Relaxed structures from a DFT study of Ni on Ru's site at the basal ⟨a⟩ edge dislocation in Ru (P63/mmc)

They can include metastable forms and reference structures, such as a clean host or a free molecule. Learned potentials proposed many of the starting structures, and made any amorphous part.

The defect in the dipole's cell (NiRu743), relaxed in PBEsol with the first 500 atoms held:
744
Lattice="41.8698 0 0 0.0729 25.5336 2.3305 0 0 9.3219" pbc="T T T"
Ru 9.901 5.577 0.554
Ru 15.733 1.311 0.733
Ru 7.262 1.406 0.698
Ru 10.095 1.443 0.69
Ru 12.938 1.419 0.696
Ru 16.022 5.474 0.738
Ru 13.245 5.621 0.669
Ru 26.88 0.746 0.822
Ru 29.653 0.678 0.839
Ru 24.102 0.865 0.804
Ru 21.319 1.009 0.784
Ru 18.534 1.159 0.763
Ru 26.981 4.971 0.786
Ru 24.264 5.072 0.781
Ru 21.541 5.201 0.775
Ru 18.815 5.339 0.767
Ru 8.628 3.496 1.405
Ru 11.547 3.532 1.365
Ru 31.076 15.544 1.428
Ru 28.512 15.559 1.446
Ru 20.036 3.173 1.536
Ru 17.249 3.324 1.504
Ru 14.428 3.473 1.461
Ru 25.691 7.139 1.548
Ru 28.376 7.061 1.546
Ru 28.44 11.312 1.517
Ru 25.809 11.398 1.529
Ru 23.187 11.537 1.545
Ru 25.926 15.669 1.498
Ru 23.345 15.846 1.531
Ru 28.304 2.821 1.577
Ru 25.554 2.906 1.566
Ru 22.799 3.031 1.552
Ru 23.013 7.254 1.551
Ru 20.35 7.39 1.56
Ru 17.712 7.539 1.58
Ru 15.136 7.723 1.636
Ru 20.576 11.691 1.563
Ru 17.971 11.848 1.583
Ru 15.368 11.998 1.605
Ru 7.533 12.089 1.621
Ru 10.146 12.115 1.636
Ru 12.755 12.094 1.623
Ru 20.738 16.004 1.55
Ru 18.112 16.15 1.561
Ru 4.835 16.262 1.568
Ru 7.493 16.35 1.574
Ru 15.468 16.273 1.569
Ru 10.153 16.38 1.577
Ru 12.812 16.356 1.575
Ru 12.62 7.874 1.74
Ru 10.159 7.818 1.769
Ru 11.422 5.6 2.842
Ru 8.68 5.588 2.918
Ru 28.592 17.646 2.932
Ru 31.086 17.719 2.886
Ru 33.555 17.657 2.933
Ru 8.665 1.425 3.028
Ru 11.523 1.447 3.008
Ru 14.332 1.374 3.049
Ru 28.467 13.443 3.032
Ru 26.085 17.808 3.018
Ru 36.075 17.835 3.034
Ru 25.491 0.802 3.143
Ru 22.711 0.936 3.125
Ru 19.927 1.083 3.104
Ru 17.135 1.235 3.081
Ru 28.34 4.937 3.118
Ru 25.622 5.018 3.114
Ru 22.904 5.135 3.109
Ru 20.179 5.269 3.102
Ru 17.424 5.408 3.087
Ru 14.637 5.551 3.055
Ru 28.409 9.181 3.082
Ru 25.753 9.265 3.088
Ru 23.11 9.389 3.096
Ru 20.483 9.535 3.108
Ru 17.877 9.694 3.126
Ru 25.853 13.541 3.052
Ru 23.251 13.691 3.074
Ru 20.646 13.848 3.094
Ru 18.035 14.002 3.112
Ru 15.413 14.139 3.127
Ru 7.516 14.218 3.138
Ru 12.781 14.225 3.141
Ru 10.149 14.255 3.145
Ru 23.505 17.998 3.076
Ru 38.666 18.003 3.083
Ru 20.871 18.149 3.099
Ru 41.309 18.143 3.099
Ru 2.106 18.274 3.105
Ru 18.208 18.285 3.106
Ru 4.784 18.389 3.108
Ru 15.529 18.399 3.109
Ru 7.47 18.469 3.11
Ru 10.157 18.503 3.111
Ru 12.845 18.476 3.11
Ru 23.964 22.217 3.147
Ru 21.185 22.365 3.122
Ru 1.918 22.499 3.104
Ru 18.419 22.509 3.104
Ru 4.67 22.621 3.091
Ru 15.664 22.633 3.09
Ru 7.418 22.709 3.08
Ru 10.166 22.745 3.076
Ru 12.916 22.717 3.08
Ru 28.269 0.706 3.165
Ru 15.295 9.866 3.158
Ru 7.577 9.971 3.202
Ru 10.145 9.992 3.228
Ru 12.716 9.982 3.209
Ru 26.804 22.048 3.212
Ru 35.439 22.073 3.187
Ru 29.651 22.044 3.258
Ru 32.563 22.01 3.283
Ru 10.095 3.496 3.707
Ru 12.965 3.523 3.729
Ru 15.847 3.402 3.819
Ru 7.219 3.535 3.766
Ru 29.798 15.538 3.765
Ru 32.359 15.541 3.765
Ru 27.219 15.601 3.803
Ru 24.638 15.758 3.849
Ru 6.004 24.78 3.836
Ru 14.339 24.794 3.835
Ru 8.776 24.852 3.818
Ru 11.563 24.857 3.816
Ru 26.929 2.857 3.902
Ru 24.178 2.965 3.89
Ru 21.42 3.101 3.875
Ru 18.645 3.248 3.851
Ru 27.032 7.095 3.877
Ru 24.351 7.192 3.88
Ru 21.679 7.32 3.885
Ru 19.028 7.463 3.896
Ru 16.419 7.627 3.931
Ru 27.124 11.348 3.852
Ru 24.496 11.463 3.868
Ru 21.881 11.614 3.884
Ru 19.273 11.769 3.903
Ru 16.671 11.926 3.925
Ru 14.065 12.057 3.946
Ru 22.046 15.927 3.871
Ru 19.427 16.079 3.886
Ru 3.511 16.205 3.895
Ru 16.792 16.215 3.895
Ru 6.163 16.311 3.901
Ru 14.141 16.321 3.902
Ru 8.823 16.374 3.906
Ru 11.482 16.376 3.906
Ru 25.163 20.055 3.914
Ru 37.018 20.067 3.911
Ru 22.414 20.2 3.89
Ru 39.795 20.197 3.889
Ru 0.649 20.329 3.881
Ru 19.677 20.339 3.882
Ru 3.369 20.455 3.876
Ru 16.955 20.466 3.876
Ru 6.086 20.557 3.871
Ru 8.803 20.618 3.868
Ru 11.521 20.618 3.868
Ru 14.239 20.567 3.871
Ru 25.485 24.225 3.919
Ru 22.684 24.381 3.895
Ru 19.899 24.53 3.872
Ru 17.116 24.674 3.852
Ru 13.884 7.835 4.021
Ru 8.841 12.116 3.961
Ru 11.449 12.112 3.962
Ru 34.244 19.921 3.964
Ru 28.156 19.956 4.011
Ru 28.278 24.123 3.964
Ru 31.118 24.094 3.968
Ru 8.9 7.882 4.086
Ru 11.399 7.853 4.086
Ru 30.942 19.965 4.109
Ru 10.269 5.571 5.209
Ru 29.826 17.681 5.232
Ru 32.326 17.655 5.23
Ru 13.051 5.58 5.301
Ru 27.34 17.704 5.299
Ru 34.816 17.721 5.333
Ru 21.319 1.009 5.445
Ru 18.533 1.158 5.423
Ru 15.732 1.314 5.398
Ru 7.263 1.408 5.362
Ru 10.099 1.441 5.35
Ru 12.938 1.415 5.354
Ru 26.981 4.971 5.446
Ru 24.264 5.072 5.442
Ru 21.542 5.2 5.436
Ru 18.805 5.34 5.428
Ru 16.055 5.485 5.403
Ru 27.08 9.217 5.416
Ru 24.429 9.324 5.422
Ru 21.794 9.461 5.431
Ru 19.177 9.613 5.447
Ru 29.773 13.424 5.356
Ru 27.157 13.481 5.372
Ru 24.552 13.614 5.393
Ru 21.949 13.77 5.415
Ru 19.341 13.926 5.434
Ru 24.804 17.913 5.388
Ru 37.364 17.922 5.394
Ru 22.193 18.076 5.422
Ru 39.986 18.074 5.423
Ru 0.77 18.21 5.434
Ru 19.542 18.219 5.433
Ru 3.444 18.335 5.437
Ru 16.87 18.346 5.438
Ru 6.126 18.435 5.439
Ru 14.188 18.442 5.44
Ru 8.813 18.493 5.441
Ru 11.502 18.498 5.441
Ru 0.54 22.431 5.442
Ru 19.799 22.439 5.442
Ru 3.295 22.563 5.428
Ru 17.041 22.574 5.428
Ru 6.044 22.671 5.416
Ru 8.793 22.734 5.408
Ru 11.54 22.739 5.406
Ru 14.29 22.681 5.415
Ru 26.879 0.745 5.482
Ru 29.655 0.68 5.501
Ru 24.102 0.865 5.465
Ru 16.585 9.782 5.469
Ru 14.003 9.938 5.516
Ru 16.725 14.076 5.45
Ru 6.198 14.183 5.463
Ru 8.833 14.246 5.474
Ru 14.098 14.19 5.466
Ru 11.465 14.251 5.474
Ru 25.371 22.137 5.498
Ru 36.843 22.145 5.501
Ru 22.573 22.291 5.466
Ru 8.864 9.995 5.552
Ru 11.425 9.997 5.553
Ru 28.251 22.013 5.587
Ru 31.119 22.04 5.611
Ru 33.997 21.997 5.553
Ru 8.654 3.524 6.037
Ru 11.563 3.492 6.06
Ru 14.411 3.491 6.104
Ru 31.078 15.544 6.089
Ru 28.507 15.555 6.109
Ru 10.173 24.868 6.145
Ru 28.303 2.821 6.237
Ru 25.555 2.905 6.227
Ru 22.8 3.03 6.213
Ru 20.034 3.174 6.195
Ru 17.253 3.323 6.17
Ru 25.691 7.139 6.209
Ru 28.375 7.061 6.207
Ru 23.013 7.254 6.212
Ru 20.35 7.39 6.219
Ru 17.717 7.541 6.242
Ru 28.44 11.312 6.177
Ru 25.809 11.4 6.19
Ru 23.187 11.538 6.206
Ru 20.576 11.691 6.224
Ru 17.971 11.849 6.244
Ru 25.928 15.674 6.16
Ru 23.345 15.846 6.192
Ru 20.739 16.005 6.21
Ru 18.112 16.15 6.222
Ru 4.835 16.262 6.229
Ru 7.493 16.349 6.235
Ru 15.468 16.273 6.23
Ru 10.152 16.38 6.238
Ru 12.812 16.356 6.235
Ru 23.795 20.131 6.23
Ru 38.414 20.13 6.224
Ru 21.04 20.27 6.215
Ru 41.158 20.264 6.215
Ru 2.01 20.394 6.209
Ru 18.316 20.404 6.209
Ru 4.727 20.509 6.204
Ru 15.597 20.52 6.204
Ru 7.445 20.594 6.2
Ru 10.162 20.626 6.198
Ru 12.879 20.6 6.2
Ru 24.083 24.305 6.236
Ru 21.291 24.456 6.213
Ru 18.507 24.604 6.193
Ru 4.617 24.726 6.174
Ru 15.727 24.736 6.174
Ru 7.388 24.823 6.159
Ru 12.949 24.831 6.153
Ru 15.139 7.734 6.302
Ru 15.369 11.998 6.266
Ru 7.533 12.088 6.28
Ru 10.145 12.115 6.297
Ru 12.755 12.094 6.286
Ru 26.579 19.988 6.261
Ru 35.618 19.996 6.271
Ru 29.694 24.09 6.309
Ru 32.552 24.109 6.29
Ru 26.886 24.164 6.268
Ru 10.139 7.82 6.431
Ru 12.633 7.89 6.387
Ru 32.526 19.946 6.404
Ru 29.79 19.934 6.478
Ru 8.727 5.606 7.514
Ru 31.066 17.72 7.548
Ru 11.46 5.591 7.553
Ru 33.562 17.645 7.607
Ru 28.604 17.662 7.579
Ru 17.135 1.237 7.741
Ru 8.673 1.441 7.674
Ru 11.529 1.432 7.689
Ru 14.325 1.382 7.705
Ru 14.614 5.551 7.693
Ru 28.409 9.181 7.743
Ru 25.753 9.266 7.749
Ru 28.466 13.443 7.695
Ru 25.854 13.541 7.713
Ru 23.251 13.691 7.735
Ru 26.087 17.817 7.684
Ru 36.074 17.832 7.694
Ru 23.509 18.001 7.739
Ru 38.669 18.001 7.742
Ru 7.418 22.709 7.742
Ru 10.167 22.744 7.737
Ru 12.915 22.716 7.74
Ru 28.265 0.705 7.822
Ru 25.493 0.8 7.807
Ru 22.712 0.935 7.785
Ru 19.926 1.083 7.765
Ru 28.34 4.937 7.779
Ru 25.622 5.018 7.775
Ru 22.904 5.135 7.77
Ru 20.178 5.269 7.763
Ru 17.427 5.41 7.752
Ru 23.109 9.389 7.757
Ru 20.483 9.535 7.768
Ru 17.878 9.694 7.788
Ru 15.296 9.871 7.82
Ru 20.646 13.849 7.755
Ru 18.035 14.002 7.772
Ru 15.413 14.14 7.789
Ru 7.516 14.219 7.8
Ru 12.781 14.225 7.801
Ru 10.149 14.255 7.806
Ru 20.871 18.149 7.758
Ru 41.309 18.143 7.761
Ru 2.105 18.275 7.767
Ru 18.207 18.285 7.767
Ru 4.785 18.389 7.769
Ru 15.53 18.399 7.77
Ru 7.469 18.47 7.771
Ru 10.158 18.503 7.772
Ru 12.845 18.476 7.771
Ru 23.968 22.215 7.813
Ru 21.182 22.366 7.782
Ru 1.919 22.499 7.765
Ru 18.419 22.508 7.765
Ru 4.671 22.622 7.751
Ru 15.664 22.633 7.752
Ru 7.572 9.978 7.861
Ru 10.147 9.992 7.889
Ru 12.711 9.979 7.872
Ru 32.588 22.04 7.914
Ru 26.789 22.065 7.855
Ru 35.429 22.061 7.863
Ru 29.669 22.006 7.952
Ru 7.233 3.523 8.403
Ru 10.09 3.501 8.373
Ru 12.978 3.547 8.415
Ru 29.799 15.545 8.422
Ru 32.359 15.534 8.429
Ru 21.419 3.101 8.536
Ru 18.647 3.249 8.515
Ru 15.836 3.402 8.469
Ru 27.032 7.094 8.539
Ru 24.351 7.193 8.541
Ru 21.679 7.32 8.545
Ru 27.124 11.346 8.514
Ru 24.496 11.464 8.529
Ru 21.881 11.613 8.545
Ru 27.218 15.601 8.463
Ru 24.641 15.761 8.508
Ru 22.045 15.927 8.533
Ru 19.428 16.078 8.547
Ru 39.789 20.197 8.549
Ru 0.649 20.33 8.542
Ru 19.678 20.338 8.543
Ru 3.37 20.455 8.537
Ru 16.956 20.466 8.537
Ru 6.086 20.557 8.532
Ru 8.803 20.615 8.529
Ru 11.521 20.622 8.529
Ru 14.238 20.566 8.532
Ru 19.899 24.531 8.533
Ru 17.116 24.675 8.513
Ru 6.003 24.781 8.498
Ru 8.778 24.85 8.479
Ru 14.338 24.793 8.495
Ru 11.565 24.858 8.479
Ru 26.929 2.857 8.563
Ru 24.178 2.964 8.551
Ru 19.03 7.463 8.559
Ru 16.42 7.631 8.595
Ru 19.273 11.769 8.564
Ru 16.671 11.928 8.587
Ru 8.841 12.112 8.62
Ru 11.449 12.118 8.625
Ru 14.064 12.053 8.607
Ru 3.511 16.204 8.556
Ru 16.792 16.216 8.557
Ru 6.163 16.312 8.562
Ru 14.141 16.32 8.564
Ru 8.823 16.373 8.567
Ru 11.483 16.377 8.567
Ru 27.972 19.916 8.646
Ru 34.109 19.956 8.64
Ru 25.195 20.064 8.578
Ru 37.046 20.061 8.569
Ru 22.405 20.2 8.551
Ru 28.279 24.119 8.621
Ru 31.122 24.092 8.628
Ru 25.484 24.228 8.584
Ru 22.684 24.38 8.554
Ru 13.888 7.837 8.66
Ru 8.905 7.877 8.739
Ru 11.405 7.865 8.753
Ru 31.312 19.96 8.766
Ru 29.821 17.669 9.887
Ru 32.321 17.66 9.899
Ru 29.773 13.418 10.015
Ru 27.158 13.485 10.033
Ru 27.336 17.702 9.981
Ru 34.813 17.72 9.978
Ru 24.803 17.91 10.046
Ru 27.08 9.218 10.076
Ru 24.429 9.323 10.083
Ru 21.794 9.461 10.093
Ru 19.177 9.613 10.107
Ru 16.581 9.779 10.133
Ru 24.551 13.611 10.053
Ru 21.949 13.771 10.076
Ru 19.341 13.926 10.095
Ru 16.725 14.075 10.112
Ru 6.198 14.181 10.124
Ru 8.833 14.248 10.134
Ru 11.465 14.249 10.136
Ru 14.098 14.192 10.126
Ru 37.364 17.924 10.055
Ru 22.192 18.076 10.081
Ru 39.985 18.074 10.086
Ru 0.77 18.21 10.094
Ru 19.542 18.219 10.095
Ru 3.444 18.335 10.098
Ru 16.87 18.346 10.099
Ru 6.126 18.434 10.101
Ru 14.188 18.444 10.101
Ru 8.813 18.495 10.102
Ru 11.502 18.497 10.102
Ru 22.571 22.291 10.124
Ru 0.54 22.431 10.102
Ru 19.8 22.439 10.104
Ru 3.295 22.563 10.089
Ru 17.041 22.575 10.089
Ru 6.044 22.671 10.077
Ru 8.793 22.735 10.068
Ru 11.541 22.739 10.069
Ru 14.289 22.68 10.076
Ru 14.004 9.938 10.177
Ru 8.863 10.001 10.21
Ru 11.424 9.991 10.218
Ru 28.238 21.991 10.223
Ru 33.982 22.011 10.238
Ru 25.381 22.137 10.17
Ru 36.852 22.145 10.153
Ru 31.124 22.035 10.268
Ru 4.617 24.724 10.837
Ru 15.725 24.739 10.833
Ru 7.392 24.823 10.816
Ru 12.953 24.833 10.817
Ru 10.167 24.869 10.807
Ru 26.602 19.988 10.945
Ru 35.639 19.993 10.914
Ru 23.791 20.129 10.887
Ru 38.411 20.131 10.888
Ru 21.041 20.27 10.877
Ru 41.159 20.264 10.876
Ru 2.01 20.394 10.87
Ru 18.316 20.404 10.87
Ru 4.728 20.509 10.865
Ru 15.597 20.52 10.865
Ru 7.445 20.593 10.861
Ru 10.162 20.626 10.859
Ru 12.88 20.6 10.861
Ru 26.892 24.157 10.934
Ru 24.082 24.303 10.898
Ru 21.292 24.456 10.874
Ru 18.506 24.604 10.854
Ru 29.687 24.105 10.951
Ru 32.544 24.093 10.967
Ru 29.75 19.946 11.086
Ru 32.478 19.928 11.131
Ru 4.47 1.298 0.74
Ru 4.169 5.471 0.748
Ru 7.101 5.578 0.681
Ru 32.441 0.684 0.838
Ru 35.216 0.752 0.819
Ru 37.989 0.87 0.801
Ru 40.767 1.01 0.782
Ru 1.675 1.151 0.763
Ru 29.699 4.915 0.788
Ru 32.418 4.92 0.787
Ru 35.138 4.977 0.785
Ru 37.851 5.077 0.779
Ru 40.566 5.202 0.774
Ru 1.423 5.335 0.768
Ru 0.187 3.172 1.536
Ru 2.961 3.311 1.513
Ru 5.786 3.47 1.456
Ru 31.065 7.032 1.546
Ru 33.755 7.064 1.547
Ru 36.453 7.145 1.546
Ru 39.114 7.257 1.547
Ru 31.073 11.28 1.511
Ru 33.707 11.315 1.516
Ru 36.34 11.403 1.53
Ru 38.963 11.536 1.545
Ru 33.651 15.554 1.456
Ru 36.231 15.683 1.505
Ru 38.817 15.847 1.535
Ru 31.052 2.791 1.58
Ru 33.801 2.825 1.575
Ru 36.55 2.912 1.565
Ru 39.299 3.038 1.552
Ru 41.764 7.389 1.553
Ru 2.547 7.53 1.576
Ru 5.146 7.697 1.621
Ru 41.576 11.685 1.56
Ru 2.315 11.837 1.58
Ru 4.92 11.983 1.602
Ru 41.429 15.997 1.55
Ru 2.19 16.138 1.56
Ru 7.661 7.888 1.708
Ru 5.595 5.536 3.048
Ru 31.078 13.42 3.021
Ru 33.69 13.445 3.037
Ru 36.602 0.808 3.143
Ru 39.377 0.944 3.123
Ru 0.284 1.08 3.104
Ru 3.07 1.224 3.083
Ru 5.875 1.366 3.051
Ru 31.059 4.91 3.12
Ru 33.775 4.941 3.115
Ru 36.491 5.026 3.109
Ru 39.207 5.141 3.109
Ru 0.059 5.271 3.099
Ru 2.803 5.402 3.091
Ru 31.07 9.155 3.08
Ru 33.729 9.184 3.081
Ru 36.387 9.267 3.085
Ru 39.031 9.389 3.096
Ru 41.66 9.529 3.103
Ru 2.404 9.68 3.122
Ru 36.303 13.546 3.054
Ru 38.905 13.688 3.077
Ru 41.513 13.843 3.095
Ru 2.259 13.99 3.111
Ru 4.883 14.127 3.126
Ru 38.25 22.218 3.148
Ru 41.029 22.362 3.12
Ru 31.046 0.668 3.172
Ru 33.83 0.711 3.159
Ru 4.99 9.848 3.152
Ru 4.372 3.387 3.818
Ru 29.758 11.285 3.843
Ru 32.389 11.288 3.843
Ru 34.942 15.606 3.812
Ru 29.679 2.798 3.911
Ru 32.427 2.8 3.909
Ru 35.175 2.865 3.901
Ru 37.92 2.972 3.891
Ru 40.679 3.104 3.877
Ru 1.571 3.244 3.857
Ru 29.72 7.038 3.876
Ru 32.411 7.041 3.875
Ru 35.094 7.098 3.877
Ru 37.781 7.198 3.885
Ru 40.442 7.322 3.889
Ru 1.233 7.457 3.895
Ru 3.854 7.608 3.921
Ru 35.024 11.346 3.854
Ru 37.652 11.467 3.87
Ru 40.272 11.61 3.885
Ru 1.012 11.758 3.901
Ru 3.617 11.913 3.922
Ru 6.224 12.042 3.942
Ru 37.52 15.772 3.852
Ru 40.12 15.927 3.874
Ru 0.872 16.069 3.886
Ru 36.747 24.237 3.919
Ru 39.541 24.383 3.893
Ru 0.449 24.525 3.873
Ru 3.227 24.664 3.854
Ru 6.406 7.809 3.983
Ru 33.954 24.125 3.956
Ru 40.767 1.007 5.444
Ru 1.674 1.152 5.425
Ru 4.47 1.296 5.398
Ru 29.699 4.918 5.449
Ru 35.135 4.977 5.443
Ru 37.865 5.075 5.447
Ru 40.55 5.202 5.443
Ru 1.42 5.335 5.426
Ru 4.192 5.465 5.408
Ru 6.972 5.612 5.356
Ru 29.739 9.16 5.411
Ru 32.403 9.159 5.412
Ru 35.063 9.22 5.413
Ru 37.727 9.328 5.429
Ru 40.338 9.466 5.434
Ru 1.097 9.602 5.442
Ru 32.381 13.418 5.356
Ru 34.998 13.488 5.376
Ru 37.604 13.617 5.395
Ru 40.209 13.769 5.416
Ru 0.95 13.916 5.434
Ru 3.569 14.061 5.449
Ru 32.443 0.683 5.499
Ru 35.216 0.754 5.481
Ru 37.989 0.868 5.462
Ru 32.421 4.919 5.45
Ru 3.698 9.758 5.466
Ru 6.278 9.924 5.505
Ru 39.644 22.292 5.46
Ru 5.777 3.46 6.131
Ru 33.646 15.561 6.115
Ru 31.053 2.791 6.241
Ru 33.803 2.826 6.237
Ru 36.55 2.914 6.223
Ru 39.299 3.035 6.211
Ru 0.184 3.174 6.194
Ru 2.963 3.313 6.17
Ru 31.063 7.032 6.207
Ru 33.77 7.066 6.208
Ru 36.45 7.143 6.206
Ni 39.115 7.26 6.209
Ru 41.765 7.388 6.217
Ru 2.535 7.53 6.233
Ru 31.073 11.279 6.172
Ru 33.709 11.315 6.178
Ru 36.34 11.4 6.187
Ru 38.962 11.537 6.206
Ru 41.576 11.685 6.22
Ru 2.314 11.835 6.241
Ru 36.232 15.683 6.165
Ru 38.817 15.843 6.195
Ru 41.429 16 6.211
Ru 2.189 16.138 6.222
Ru 38.145 24.307 6.235
Ru 40.93 24.452 6.213
Ru 1.839 24.595 6.194
Ru 5.146 7.694 6.282
Ru 4.92 11.983 6.263
Ru 35.342 24.167 6.268
Ru 7.667 7.878 6.38
Ru 3.07 1.223 7.744
Ru 5.871 1.363 7.714
Ru 39.208 5.138 7.749
Ru 5.575 5.538 7.726
Ru 31.07 9.155 7.74
Ru 33.731 9.185 7.743
Ru 36.388 9.266 7.747
Ru 39.031 9.396 7.738
Ru 31.076 13.42 7.682
Ru 33.689 13.444 7.696
Ru 36.302 13.541 7.715
Ru 38.906 13.694 7.737
Ru 31.051 0.667 7.833
Ru 33.827 0.712 7.823
Ru 36.602 0.814 7.801
Ru 39.377 0.938 7.784
Ru 0.284 1.085 7.764
Ru 31.059 4.91 7.78
Ru 33.776 4.94 7.778
Ru 36.493 5.026 7.772
Ru 0.056 5.271 7.762
Ru 2.804 5.401 7.751
Ru 41.66 9.527 7.766
Ru 2.402 9.682 7.784
Ru 4.99 9.845 7.812
Ru 41.513 13.838 7.756
Ru 2.258 13.989 7.771
Ru 4.883 14.127 7.787
Ru 38.254 22.219 7.804
Ru 41.028 22.359 7.781
Ru 37.927 2.972 8.549
Ru 40.672 3.104 8.536
Ru 1.573 3.243 8.515
Ru 4.363 3.387 8.487
Ru 29.721 7.039 8.537
Ru 32.41 7.04 8.536
Ru 35.094 7.099 8.536
Ru 37.781 7.196 8.531
Ru 40.444 7.322 8.537
Ru 29.757 11.287 8.503
Ru 32.389 11.286 8.504
Ru 35.025 11.349 8.513
Ru 37.655 11.464 8.529
Ru 40.269 11.611 8.543
Ru 34.941 15.608 8.471
Ru 37.522 15.768 8.514
Ru 40.12 15.927 8.534
Ru 0.872 16.069 8.547
Ru 0.449 24.522 8.534
Ru 3.228 24.664 8.515
Ru 29.679 2.798 8.57
Ru 32.426 2.8 8.571
Ru 35.176 2.865 8.561
Ru 1.235 7.457 8.552
Ru 3.854 7.607 8.582
Ru 1.011 11.758 8.561
Ru 3.617 11.911 8.582
Ru 6.223 12.046 8.604
Ru 33.956 24.128 8.621
Ru 36.747 24.232 8.578
Ru 39.541 24.385 8.554
Ru 6.409 7.81 8.658
Ru 32.381 13.422 10.019
Ru 34.999 13.484 10.035
Ru 29.739 9.159 10.072
Ru 32.401 9.161 10.071
Ru 35.062 9.22 10.077
Ru 37.713 9.328 10.08
Ru 40.346 9.461 10.09
Ru 1.098 9.604 10.105
Ru 3.698 9.762 10.125
Ru 37.604 13.617 10.056
Ru 40.209 13.768 10.077
Ru 0.95 13.916 10.094
Ru 3.569 14.061 10.11
Ru 39.642 22.289 10.124
Ru 6.282 9.922 10.167
Ru 35.347 24.17 10.925
Ru 38.145 24.308 10.895
Ru 40.93 24.451 10.874
Ru 1.838 24.595 10.854
